Relaxed crystal structures

CsPd9Te4 (I4/mcm), relaxed in r2SCAN:
{"group": "I4/mcm", "cell": {"a": 9.105, "c": 13.483}, "sites": [["Cs", "4a", 0, 0, 0.25], ["Pd", "16k", 0.0765, 0.2025, 0], ["Pd", "16l", 0.6225, 0.1225, 0.1834], ["Pd", "4d", 0, 0.5, 0], ["Te", "16l", 0.175, 0.675, 0.1228]]}

CsPd9Sb4 (I4/mcm), no spin, relaxed in r2SCAN:
{"group": "I4/mcm", "cell": {"a": 8.988, "c": 13.471}, "sites": [["Cs", "4a", 0, 0, 0.25], ["Pd", "16k", 0.0709, 0.205, 0], ["Pd", "16l", 0.625, 0.125, 0.1853], ["Pd", "4d", 0, 0.5, 0], ["Sb", "16l", 0.173, 0.673, 0.1197]]}

CsPd4Te2 (Cmmm), relaxed in r2SCAN:
{"group": "Cmmm", "cell": {"a": 4.45, "b": 18.297, "c": 4.372}, "sites": [["Cs", "2a", 0, 0, 0], ["Pd", "4j", 0, 0.2029, 0.5], ["Pd", "4i", 0, 0.2965, 0], ["Te", "4j", 0, 0.3733, 0.5]]}

CsPd3PtTe2 (Amm2), relaxed in r2SCAN:
{"group": "Amm2", "cell": {"a": 4.323, "b": 4.453, "c": 18.4}, "sites": [["Cs", "2a", 0, 0, 0], ["Pd", "2b", 0.5, 0, 0.202], ["Pd", "2b", 0.5, 0, 0.7979], ["Pd", "2a", 0, 0, 0.2961], ["Pt", "2a", 0, 0, 0.7028], ["Te", "2b", 0.5, 0, 0.3745], ["Te", "2b", 0.5, 0, 0.6259]]}

CsPd6Te2 (P4/mmm), relaxed in r2SCAN:
{"group": "P4/mmm", "cell": {"a": 4.209, "c": 11.497}, "sites": [["Cs", "1a", 0, 0, 0], ["Te", "2h", 0.5, 0.5, 0.2097], ["Pd", "4i", 0, 0.5, 0.3433], ["Pd", "1b", 0, 0, 0.5], ["Pd", "1d", 0.5, 0.5, 0.5]]}

CsRhPd3Te2 (Amm2), relaxed in r2SCAN:
{"group": "Amm2", "cell": {"a": 4.18, "b": 4.374, "c": 19.018}, "sites": [["Cs", "2a", 0, 0, 0], ["Pd", "2b", 0.5, 0, 0.2009], ["Pd", "2b", 0.5, 0, 0.7982], ["Pd", "2a", 0, 0, 0.2943], ["Rh", "2a", 0, 0, 0.7039], ["Te", "2b", 0.5, 0, 0.3752], ["Te", "2b", 0.5, 0, 0.6253]]}

CsNiPd3Te2 (Amm2), relaxed in r2SCAN:
{"group": "Amm2", "cell": {"a": 4.244, "b": 4.442, "c": 18.439}, "sites": [["Cs", "2a", 0, 0, 0], ["Pd", "2b", 0.5, 0, 0.2006], ["Pd", "2b", 0.5, 0, 0.7934], ["Pd", "2a", 0, 0, 0.2914], ["Ni", "2a", 0, 0, 0.7088], ["Te", "2b", 0.5, 0, 0.3725], ["Te", "2b", 0.5, 0, 0.6282]]}

Cs6RhPd23Te12 (Cm), relaxed in r2SCAN:
{"group": "Cm", "cell": {"a": 26.53, "b": 8.649, "c": 9.52, "beta": 103.43}, "sites": [["Cs", "2a", 0.0007, 0, -0.0048], ["Cs", "2a", 0.1673, 0, -0.0062], ["Cs", "2a", 0.3339, 0, -0.0016], ["Cs", "2a", 0.5, 0, 0], ["Cs", "2a", 0.6679, 0, 0.0031], ["Cs", "2a", 0.8352, 0, 0.0025], ["Te", "4b", 0.105, 0.2477, 0.2497], ["Te", "4b", 0.2712, 0.2484, 0.2519], ["Te", "4b", 0.4393, 0.2508, 0.252], ["Pd", "4b", 0.0359, 0.2325, 0.403], ["Pd", "4b", 0.1997, 0.2318, 0.4027], ["Pd", "4b", 0.3679, 0.2501, 0.4032], ["Rh", "2a", 0.1179, 0, 0.4033], ["Pd", "2a", 0.2847, 0, 0.4099], ["Pd", "2a", 0.4506, 0, 0.4027], ["Pd", "2a", 0.618, 0, 0.4048], ["Pd", "2a", 0.7852, 0, 0.4015], ["Pd", "2a", 0.952, 0, 0.409], ["Pd", "4b", 0.1339, 0.2433, 0.5951], ["Pd", "4b", 0.3001, 0.253, 0.5926], ["Pd", "4b", 0.4672, 0.2479, 0.5931], ["Pd", "2a", 0.0539, 0, 0.6016], ["Pd", "2a", 0.2149, 0, 0.6022], ["Pd", "2a", 0.3843, 0, 0.5914], ["Pd", "2a", 0.5487, 0, 0.5819], ["Pd", "2a", 0.7169, 0, 0.581], ["Pd", "2a", 0.8828, 0, 0.5915], ["Te", "4b", 0.0629, 0.2571, 0.7468], ["Te", "4b", 0.2302, 0.2576, 0.7467], ["Te", "4b", 0.3962, 0.2499, 0.7445]]}

CsPd4TeSe (Amm2), relaxed in r2SCAN:
{"group": "Amm2", "cell": {"a": 4.263, "b": 4.327, "c": 18.168}, "sites": [["Cs", "2a", 0, 0, 0], ["Pd", "2b", 0.5, 0, 0.1844], ["Pd", "2b", 0.5, 0, 0.7829], ["Pd", "2a", 0, 0, 0.2831], ["Pd", "2a", 0, 0, 0.6839], ["Te", "2b", 0.5, 0, 0.3642], ["Se", "2b", 0.5, 0, 0.6158]]}

Cs6RhPd23Te12 (Cm), relaxed in r2SCAN:
{"group": "Cm", "cell": {"a": 26.552, "b": 8.689, "c": 9.487, "beta": 103.5}, "sites": [["Cs", "4b", 0, 0.2513, 0], ["Cs", "4b", 0.1672, 0.2483, 0.0046], ["Cs", "4b", 0.3346, 0.2512, 0.0073], ["Te", "2a", 0.1012, 0, 0.2599], ["Te", "2a", 0.2717, 0, 0.2568], ["Te", "2a", 0.4385, 0, 0.2563], ["Te", "2a", 0.6048, 0, 0.2562], ["Te", "2a", 0.7716, 0, 0.2562], ["Te", "2a", 0.9427, 0, 0.2607], ["Rh", "2a", 0.0354, 0, 0.4205], ["Pd", "2a", 0.1993, 0, 0.4057], ["Pd", "2a", 0.3682, 0, 0.4087], ["Pd", "2a", 0.5344, 0, 0.4089], ["Pd", "2a", 0.7005, 0, 0.4089], ["Pd", "2a", 0.8687, 0, 0.4056], ["Pd", "4b", 0.1165, 0.2495, 0.4111], ["Pd", "4b", 0.2843, 0.2502, 0.4102], ["Pd", "4b", 0.4526, 0.2503, 0.4114], ["Pd", "2a", 0.1354, 0, 0.6024], ["Pd", "2a", 0.2997, 0, 0.5951], ["Pd", "2a", 0.467, 0, 0.6005], ["Pd", "2a", 0.6338, 0, 0.6], ["Pd", "2a", 0.7998, 0, 0.5956], ["Pd", "2a", 0.9657, 0, 0.6022], ["Pd", "4b", 0.0502, 0.2514, 0.5979], ["Pd", "4b", 0.2162, 0.2486, 0.5968], ["Pd", "4b", 0.3836, 0.2514, 0.5961], ["Te", "2a", 0.0627, 0, 0.7473], ["Te", "2a", 0.2316, 0, 0.7543], ["Te", "2a", 0.3951, 0, 0.7483], ["Te", "2a", 0.5635, 0, 0.7554], ["Te", "2a", 0.73, 0, 0.7492], ["Te", "2a", 0.8947, 0, 0.7535]]}

Cs6RhPd23Te12 (Immm), relaxed in r2SCAN:
{"group": "Immm", "cell": {"a": 13.917, "b": 4.635, "c": 33.44}, "sites": [["Rh", "2a", 0, 0, 0], ["Pd", "4e", 0.3345, 0, 0], ["Pd", "2c", 0.5, 0.5, 0], ["Pd", "4f", 0.168, 0.5, 0], ["Pd", "4j", 0.5, 0, 0.0446], ["Pd", "8m", 0.1665, 0, 0.0434], ["Pd", "4j", 0.5, 0, 0.4574], ["Pd", "8m", 0.1657, 0, 0.4556], ["Te", "4i", 0, 0, 0.0805], ["Te", "8m", 0.3332, 0, 0.0814], ["Cs", "4i", 0, 0, 0.3533], ["Cs", "8m", 0.3338, 0, 0.3536], ["Te", "4i", 0, 0, 0.2102], ["Te", "8m", 0.3333, 0, 0.2103], ["Pd", "4j", 0.5, 0, 0.2502], ["Pd", "8m", 0.1666, 0, 0.2502]]}
